Relaxed structures from a DFT study of CH3 adsorbed on Mo(110) precovered with 2.3 (Cp) per nm²

They can include metastable forms and reference structures, such as a clean host or a free molecule. Learned potentials proposed many of the starting structures, and made any amorphous part.

A slab (C21H23Mo100), relaxed in rev-vdW-DF2 with the first 50 atoms held:
144
Lattice="13.6343 0 0 -4.5448 12.8545 0 0 0 22.5" pbc="T T F"
Mo 0 0 6
Mo 2.727 0 6
Mo 5.454 0 6
Mo 8.181 0 6
Mo 10.907 0 6
Mo -0.909 2.571 6
Mo 1.818 2.571 6
Mo 4.545 2.571 6
Mo 7.272 2.571 6
Mo 9.998 2.571 6
Mo -1.818 5.142 6
Mo 0.909 5.142 6
Mo 3.636 5.142 6
Mo 6.363 5.142 6
Mo 9.089 5.142 6
Mo -2.727 7.713 6
Mo 0 7.713 6
Mo 2.727 7.713 6
Mo 5.454 7.713 6
Mo 8.181 7.713 6
Mo -3.636 10.284 6
Mo -0.909 10.284 6
Mo 1.818 10.284 6
Mo 4.545 10.284 6
Mo 7.272 10.284 6
Mo 0.909 1.286 8.226
Mo 3.636 1.286 8.226
Mo 6.363 1.286 8.226
Mo 9.089 1.286 8.226
Mo 11.816 1.286 8.226
Mo 0 3.856 8.226
Mo 2.727 3.856 8.226
Mo 5.454 3.856 8.226
Mo 8.181 3.856 8.226
Mo 10.907 3.856 8.226
Mo -0.909 6.427 8.226
Mo 1.818 6.427 8.226
Mo 4.545 6.427 8.226
Mo 7.272 6.427 8.226
Mo 9.999 6.427 8.226
Mo -1.818 8.998 8.226
Mo 0.909 8.998 8.226
Mo 3.636 8.998 8.226
Mo 6.363 8.998 8.226
Mo 9.089 8.998 8.226
Mo -2.727 11.569 8.226
Mo 0 11.569 8.226
Mo 2.727 11.569 8.226
Mo 5.454 11.569 8.226
Mo 8.181 11.569 8.226
Mo 8.186 0.018 10.437
Mo 4.549 2.548 10.448
Mo 1.818 2.59 10.449
Mo 10.027 2.574 10.442
Mo 6.359 5.161 10.448
Mo -2.711 7.715 10.432
Mo 5.466 7.725 10.432
Mo 7.244 10.286 10.429
Mo 9.082 12.841 10.447
Mo 2.71 0.018 10.459
Mo 10.909 0.001 10.462
Mo -0.888 2.562 10.465
Mo 7.281 2.587 10.459
Mo 0.893 5.143 10.462
Mo 3.634 5.127 10.49
Mo 9.089 5.135 10.45
Mo 11.796 5.148 10.457
Mo 0.004 7.719 10.47
Mo 2.747 7.689 10.471
Mo 8.205 7.707 10.451
Mo -0.924 10.303 10.451
Mo 1.816 10.265 10.458
Mo 4.528 10.301 10.456
Mo 9.998 10.274 10.47
Mo 0.926 12.837 10.451
Mo 3.671 1.258 12.525
Mo 6.312 9.011 12.543
Mo 9.087 1.268 12.614
Mo 10.933 3.834 12.555
Mo 0.01 3.913 12.566
Mo 2.741 3.919 12.62
Mo 8.21 3.869 12.579
Mo 7.237 6.364 12.612
Mo 1.814 6.468 12.644
Mo 3.619 8.916 12.608
Mo 0.87 9.029 12.588
Mo 9.007 8.967 12.558
Mo -0.036 11.57 12.552
Mo 8.19 11.593 12.614
Mo 0.947 1.341 12.69
Mo 6.397 1.252 12.69
Mo 11.858 1.269 12.674
Mo 5.451 3.764 12.658
Mo -0.929 6.427 12.688
Mo 9.982 6.449 12.709
Mo -1.821 8.997 12.705
Mo -2.777 11.572 12.688
Mo 2.708 11.552 12.693
Mo 5.403 11.559 12.656
Mo 4.614 6.45 12.769
C 2.083 8.188 14.339
C 6.741 4.766 14.539
C 6.142 6.164 14.637
C 9.95 8.095 14.631
C 9.359 11.845 14.639
C 8.111 12.695 14.65
C 9.161 0.25 14.672
C 7.909 1.069 14.663
C 4.402 4.557 14.704
H 3.081 8.552 14.72
C 4.184 11.686 14.732
C -3.134 12.789 14.744
C 6.78 0.112 14.755
C 13.115 1.248 14.75
C 5.649 3.807 14.803
C -2.185 6.329 14.786
H 1.986 7.144 14.755
C -1.404 7.578 14.776
C -2.346 8.709 14.814
C 0.911 1.276 14.936
C 4.681 6.003 14.862
C 10.029 6.652 14.872
H 9.033 8.64 14.926
H 1.322 8.8 14.88
C 2.751 11.624 14.925
H 7.72 4.557 15.004
H 3.455 4.135 15.08
H 4.827 10.888 15.121
H -2.161 12.496 15.149
H 5.803 0.382 15.168
H 7.89 1.994 15.245
H 12.489 2.049 15.156
H -1.786 5.401 15.202
H 6.651 6.952 15.206
H 9.992 0.587 15.299
H -0.436 7.631 15.274
H 9.362 10.942 15.256
H 7.281 12.363 15.28
H 1.46 2.082 15.417
H 5.769 2.911 15.413
H 2.225 10.821 15.437
H 9.315 6.078 15.463
H -2.188 9.551 15.493
H 4.146 6.605 15.602

A slab (C21H23Mo100), relaxed in rev-vdW-DF2 with the first 50 atoms held:
144
Lattice="13.6343 0 0 -4.5448 12.8545 0 0 0 22.5" pbc="T T F"
Mo 0 0 6
Mo 2.727 0 6
Mo 5.454 0 6
Mo 8.181 0 6
Mo 10.907 0 6
Mo -0.909 2.571 6
Mo 1.818 2.571 6
Mo 4.545 2.571 6
Mo 7.272 2.571 6
Mo 9.998 2.571 6
Mo -1.818 5.142 6
Mo 0.909 5.142 6
Mo 3.636 5.142 6
Mo 6.363 5.142 6
Mo 9.089 5.142 6
Mo -2.727 7.713 6
Mo 0 7.713 6
Mo 2.727 7.713 6
Mo 5.454 7.713 6
Mo 8.181 7.713 6
Mo -3.636 10.284 6
Mo -0.909 10.284 6
Mo 1.818 10.284 6
Mo 4.545 10.284 6
Mo 7.272 10.284 6
Mo 0.909 1.286 8.226
Mo 3.636 1.286 8.226
Mo 6.363 1.286 8.226
Mo 9.089 1.286 8.226
Mo 11.816 1.286 8.226
Mo 0 3.856 8.226
Mo 2.727 3.856 8.226
Mo 5.454 3.856 8.226
Mo 8.181 3.856 8.226
Mo 10.907 3.856 8.226
Mo -0.909 6.427 8.226
Mo 1.818 6.427 8.226
Mo 4.545 6.427 8.226
Mo 7.272 6.427 8.226
Mo 9.999 6.427 8.226
Mo -1.818 8.998 8.226
Mo 0.909 8.998 8.226
Mo 3.636 8.998 8.226
Mo 6.363 8.998 8.226
Mo 9.089 8.998 8.226
Mo -2.727 11.569 8.226
Mo 0 11.569 8.226
Mo 2.727 11.569 8.226
Mo 5.454 11.569 8.226
Mo 8.181 11.569 8.226
Mo 10.906 0.002 10.437
Mo 9.989 2.549 10.438
Mo 4.544 2.598 10.443
Mo 6.39 5.144 10.427
Mo 11.809 5.135 10.403
Mo -0.006 7.695 10.44
Mo 8.172 7.732 10.418
Mo 1.839 10.287 10.446
Mo 7.29 10.289 10.447
Mo 3.612 12.841 10.443
Mo -1.835 12.852 10.439
Mo 5.427 0.007 10.478
Mo 13.613 0.013 10.472
Mo 1.837 2.561 10.46
Mo 7.266 2.566 10.451
Mo 12.715 2.585 10.47
Mo 0.917 5.123 10.468
Mo 9.087 5.143 10.479
Mo 3.633 5.162 10.471
Mo 2.703 7.715 10.454
Mo 5.453 7.687 10.461
Mo 10.895 7.728 10.457
Mo -3.62 10.291 10.458
Mo -0.891 10.276 10.474
Mo 4.561 10.274 10.46
Mo 0.044 3.832 12.548
Mo 10.009 6.426 12.525
Mo 4.512 6.477 12.546
Mo -0.004 11.567 12.545
Mo 0.875 1.283 12.557
Mo 9.097 1.312 12.594
Mo 5.452 3.843 12.592
Mo -0.89 6.464 12.582
Mo 3.689 9.041 12.59
Mo 5.459 11.52 12.593
Mo -2.731 11.572 12.562
Mo 2.707 11.606 12.606
Mo 8.128 11.596 12.576
Mo 3.604 1.269 12.718
Mo 6.319 1.296 12.662
Mo 11.761 1.265 12.718
Mo 8.214 3.827 12.656
Mo 2.769 3.872 12.712
Mo 10.933 3.885 12.68
Mo 1.79 6.436 12.708
Mo 7.287 6.435 12.714
Mo -1.798 8.97 12.688
Mo 0.929 9.026 12.692
Mo 6.424 8.979 12.655
Mo 9.107 9.014 12.706
C 3.938 10.744 14.343
C 10.255 1.518 14.641
C 9.001 2.349 14.644
C 4.328 3.64 14.644
C 0.151 6.696 14.644
C 8.905 7.097 14.632
C -1.066 7.585 14.641
C 5.565 2.787 14.651
C 9.441 3.762 14.733
C 1.323 7.598 14.749
C -0.563 8.976 14.748
H 3.873 9.685 14.729
H 4.921 11.126 14.739
C 5.1 1.382 14.757
C 11.386 2.468 14.752
C 3.179 2.708 14.759
C 6.725 7.886 14.769
C 9.015 8.556 14.836
C 7.636 9.049 14.763
C 10.875 3.81 14.92
H 9.744 6.445 14.928
C 7.518 6.66 14.864
C 0.872 8.96 14.926
H 3.156 11.311 14.908
C 3.669 1.361 14.954
H 5.725 0.58 15.163
H 10.268 0.6 15.235
H 12.356 2.182 15.169
H 2.212 3.01 15.173
H 8.803 4.535 15.166
H 4.333 4.564 15.232
H 0.125 5.782 15.247
H 2.283 7.271 15.162
H 5.723 7.94 15.201
H -1.164 9.79 15.165
H 7.352 10.003 15.212
H 8.172 2.01 15.272
H 6.407 3.116 15.266
H -1.922 7.283 15.251
H 3.117 0.564 15.448
H 11.413 4.614 15.423
H 1.441 9.742 15.426
H 7.227 5.829 15.511
H 9.758 9.008 15.496

A slab (C21H23Mo100), relaxed in rev-vdW-DF2 with the first 50 atoms held:
144
Lattice="13.6343 0 0 -4.5448 12.8545 0 0 0 22.5" pbc="T T F"
Mo 0 0 6
Mo 2.727 0 6
Mo 5.454 0 6
Mo 8.181 0 6
Mo 10.907 0 6
Mo -0.909 2.571 6
Mo 1.818 2.571 6
Mo 4.545 2.571 6
Mo 7.272 2.571 6
Mo 9.998 2.571 6
Mo -1.818 5.142 6
Mo 0.909 5.142 6
Mo 3.636 5.142 6
Mo 6.363 5.142 6
Mo 9.089 5.142 6
Mo -2.727 7.713 6
Mo 0 7.713 6
Mo 2.727 7.713 6
Mo 5.454 7.713 6
Mo 8.181 7.713 6
Mo -3.636 10.284 6
Mo -0.909 10.284 6
Mo 1.818 10.284 6
Mo 4.545 10.284 6
Mo 7.272 10.284 6
Mo 0.909 1.286 8.226
Mo 3.636 1.286 8.226
Mo 6.363 1.286 8.226
Mo 9.089 1.286 8.226
Mo 11.816 1.286 8.226
Mo 0 3.856 8.226
Mo 2.727 3.856 8.226
Mo 5.454 3.856 8.226
Mo 8.181 3.856 8.226
Mo 10.907 3.856 8.226
Mo -0.909 6.427 8.226
Mo 1.818 6.427 8.226
Mo 4.545 6.427 8.226
Mo 7.272 6.427 8.226
Mo 9.999 6.427 8.226
Mo -1.818 8.998 8.226
Mo 0.909 8.998 8.226
Mo 3.636 8.998 8.226
Mo 6.363 8.998 8.226
Mo 9.089 8.998 8.226
Mo -2.727 11.569 8.226
Mo 0 11.569 8.226
Mo 2.727 11.569 8.226
Mo 5.454 11.569 8.226
Mo 8.181 11.569 8.226
Mo 2.72 0.037 10.418
Mo 8.194 0.009 10.443
Mo 4.559 2.545 10.427
Mo 7.276 2.567 10.446
Mo 9.997 2.588 10.438
Mo 12.714 2.556 10.45
Mo 0.914 5.144 10.425
Mo 6.357 5.122 10.437
Mo 8.168 7.7 10.41
Mo 10.896 7.71 10.445
Mo 1.806 2.587 10.471
Mo -1.792 5.139 10.456
Mo 3.632 5.127 10.457
Mo 9.1 5.143 10.485
Mo -0.008 7.732 10.486
Mo 2.743 7.697 10.463
Mo 5.469 7.713 10.462
Mo -0.917 10.3 10.469
Mo 1.817 10.266 10.459
Mo 4.535 10.299 10.451
Mo 7.257 10.296 10.479
Mo 9.995 10.277 10.455
Mo 0.92 12.831 10.479
Mo 6.369 12.842 10.45
Mo 9.082 12.846 10.459
Mo 3.648 1.316 12.532
Mo 9.057 1.258 12.585
Mo 11.865 1.315 12.594
Mo 2.759 3.895 12.554
Mo 5.502 3.856 12.614
Mo 1.865 6.45 12.609
Mo 10.07 6.438 12.554
Mo -0.921 6.465 12.561
Mo 3.629 8.927 12.595
Mo 0.892 9.003 12.619
Mo 6.307 9.017 12.553
Mo 9.1 9.039 12.575
Mo -0.046 11.534 12.588
Mo -2.725 11.633 12.568
Mo 6.377 1.248 12.661
Mo 0.893 1.328 12.669
Mo 10.941 3.816 12.681
Mo 0.047 3.913 12.688
Mo 8.174 3.88 12.669
Mo 4.619 6.348 12.691
Mo 7.317 6.468 12.678
Mo 2.704 11.54 12.687
Mo 8.191 11.494 12.711
Mo 5.446 11.584 12.697
Mo -1.829 8.969 12.79
C 2.102 8.141 14.363
C 9.237 0.073 14.631
C 12.879 1.59 14.648
C 11.692 2.525 14.621
C 6.577 4.153 14.643
C 5.349 5.03 14.642
C 9.185 10.115 14.63
C 6.853 0.13 14.738
C 8.051 0.997 14.65
C 0.445 2.453 14.748
C 12.245 3.897 14.741
C 7.742 5.073 14.731
C 5.838 6.429 14.733
H 2.065 7.074 14.733
H 3.096 8.532 14.729
C 10.114 8.928 14.677
C -2.167 10.845 14.729
C -3.568 11.322 14.673
C 4.151 11.553 14.737
C 0.037 3.827 14.934
C 7.276 6.431 14.91
C -2.15 9.392 14.913
C 2.718 11.608 14.918
H 1.334 8.681 14.964
H 5.896 0.479 15.142
H 11.669 4.735 15.144
H 9.789 7.996 15.15
H 4.736 10.724 15.146
H 10.114 0.344 15.226
H 1.401 2.102 15.154
H 10.82 2.257 15.227
H 8.703 4.763 15.154
H 5.236 7.235 15.162
H -1.386 11.466 15.181
H 12.807 0.7 15.282
H 8.111 1.895 15.273
H 6.555 3.265 15.281
H 4.498 4.719 15.255
H 8.302 10.079 15.28
H -3.849 12.182 15.286
H 0.641 4.6 15.404
H 7.825 7.213 15.431
H 2.125 10.843 15.416
H -1.471 8.894 15.609

A slab (C21H23Mo100), relaxed in rev-vdW-DF2 with the first 50 atoms held:
144
Lattice="13.6343 0 0 -4.5448 12.8545 0 0 0 22.5" pbc="T T F"
Mo 0 0 6
Mo 2.727 0 6
Mo 5.454 0 6
Mo 8.181 0 6
Mo 10.907 0 6
Mo -0.909 2.571 6
Mo 1.818 2.571 6
Mo 4.545 2.571 6
Mo 7.272 2.571 6
Mo 9.998 2.571 6
Mo -1.818 5.142 6
Mo 0.909 5.142 6
Mo 3.636 5.142 6
Mo 6.363 5.142 6
Mo 9.089 5.142 6
Mo -2.727 7.713 6
Mo 0 7.713 6
Mo 2.727 7.713 6
Mo 5.454 7.713 6
Mo 8.181 7.713 6
Mo -3.636 10.284 6
Mo -0.909 10.284 6
Mo 1.818 10.284 6
Mo 4.545 10.284 6
Mo 7.272 10.284 6
Mo 0.909 1.286 8.226
Mo 3.636 1.286 8.226
Mo 6.363 1.286 8.226
Mo 9.089 1.286 8.226
Mo 11.816 1.286 8.226
Mo 0 3.856 8.226
Mo 2.727 3.856 8.226
Mo 5.454 3.856 8.226
Mo 8.181 3.856 8.226
Mo 10.907 3.856 8.226
Mo -0.909 6.427 8.226
Mo 1.818 6.427 8.226
Mo 4.545 6.427 8.226
Mo 7.272 6.427 8.226
Mo 9.999 6.427 8.226
Mo -1.818 8.998 8.226
Mo 0.909 8.998 8.226
Mo 3.636 8.998 8.226
Mo 6.363 8.998 8.226
Mo 9.089 8.998 8.226
Mo -2.727 11.569 8.226
Mo 0 11.569 8.226
Mo 2.727 11.569 8.226
Mo 5.454 11.569 8.226
Mo 8.181 11.569 8.226
Mo 8.181 0.017 10.436
Mo 1.816 2.591 10.449
Mo 4.547 2.55 10.449
Mo 10.022 2.572 10.446
Mo 6.359 5.16 10.446
Mo -2.711 7.714 10.432
Mo 5.466 7.723 10.433
Mo 8.206 7.705 10.449
Mo 7.255 10.279 10.416
Mo 9.08 12.843 10.448
Mo 2.71 0.019 10.46
Mo 10.902 0.004 10.467
Mo -0.892 2.563 10.464
Mo 7.28 2.584 10.463
Mo 0.891 5.144 10.463
Mo 3.631 5.129 10.487
Mo 9.088 5.132 10.452
Mo 11.795 5.149 10.456
Mo 0.004 7.721 10.472
Mo 2.747 7.692 10.471
Mo -3.633 10.274 10.47
Mo -0.924 10.304 10.453
Mo 1.817 10.268 10.46
Mo 4.53 10.303 10.455
Mo 0.926 12.836 10.453
Mo 3.672 1.266 12.529
Mo 6.314 9.006 12.541
Mo 9.097 1.284 12.642
Mo 10.936 3.841 12.555
Mo 0.006 3.912 12.566
Mo 2.733 3.923 12.618
Mo 8.207 3.865 12.584
Mo 7.236 6.366 12.614
Mo 1.809 6.472 12.643
Mo 3.609 8.924 12.613
Mo 0.871 9.044 12.591
Mo 9.009 8.97 12.556
Mo 5.422 11.502 12.606
Mo -0.033 11.576 12.553
Mo 8.193 11.591 12.608
Mo 0.943 1.345 12.689
Mo 6.389 1.256 12.69
Mo 11.846 1.26 12.686
Mo 5.446 3.778 12.658
Mo -0.928 6.431 12.689
Mo 9.981 6.448 12.708
Mo -1.822 8.996 12.707
Mo -2.775 11.576 12.689
Mo 2.734 11.576 12.709
Mo 4.611 6.449 12.772
C 2.087 8.203 14.338
C 6.726 4.775 14.547
C 6.145 6.18 14.641
C 9.962 8.108 14.628
C 9.335 11.852 14.639
C 8.09 12.71 14.646
C 9.114 0.478 14.735
C 7.81 1.175 14.714
C 4.382 4.603 14.688
H 3.083 8.568 14.722
C 4.251 11.882 14.688
C -3.154 12.79 14.745
C 6.756 0.139 14.782
C 13.103 1.259 14.753
C 5.618 3.831 14.798
C -2.189 6.329 14.789
H 1.986 7.159 14.753
C -1.399 7.572 14.78
C -2.331 8.711 14.819
C 0.9 1.278 14.936
C 4.681 6.042 14.867
C 10.027 6.663 14.87
H 9.048 8.661 14.919
H 1.324 8.819 14.875
C 2.829 11.685 14.915
H 7.698 4.555 15.02
H 4.966 11.117 15.03
H 3.426 4.191 15.055
H 5.763 0.332 15.195
H 7.696 2.125 15.24
H 12.482 2.062 15.164
H -1.798 5.399 15.206
H 6.665 6.964 15.205
H -2.182 12.49 15.15
H -0.429 7.617 15.275
H 9.332 10.951 15.259
H 7.253 12.382 15.269
H 9.914 0.85 15.38
H 1.453 2.082 15.417
H 5.709 2.938 15.417
H 9.307 6.099 15.463
H -2.168 9.552 15.498
H 2.387 10.849 15.454
H 4.153 6.645 15.61
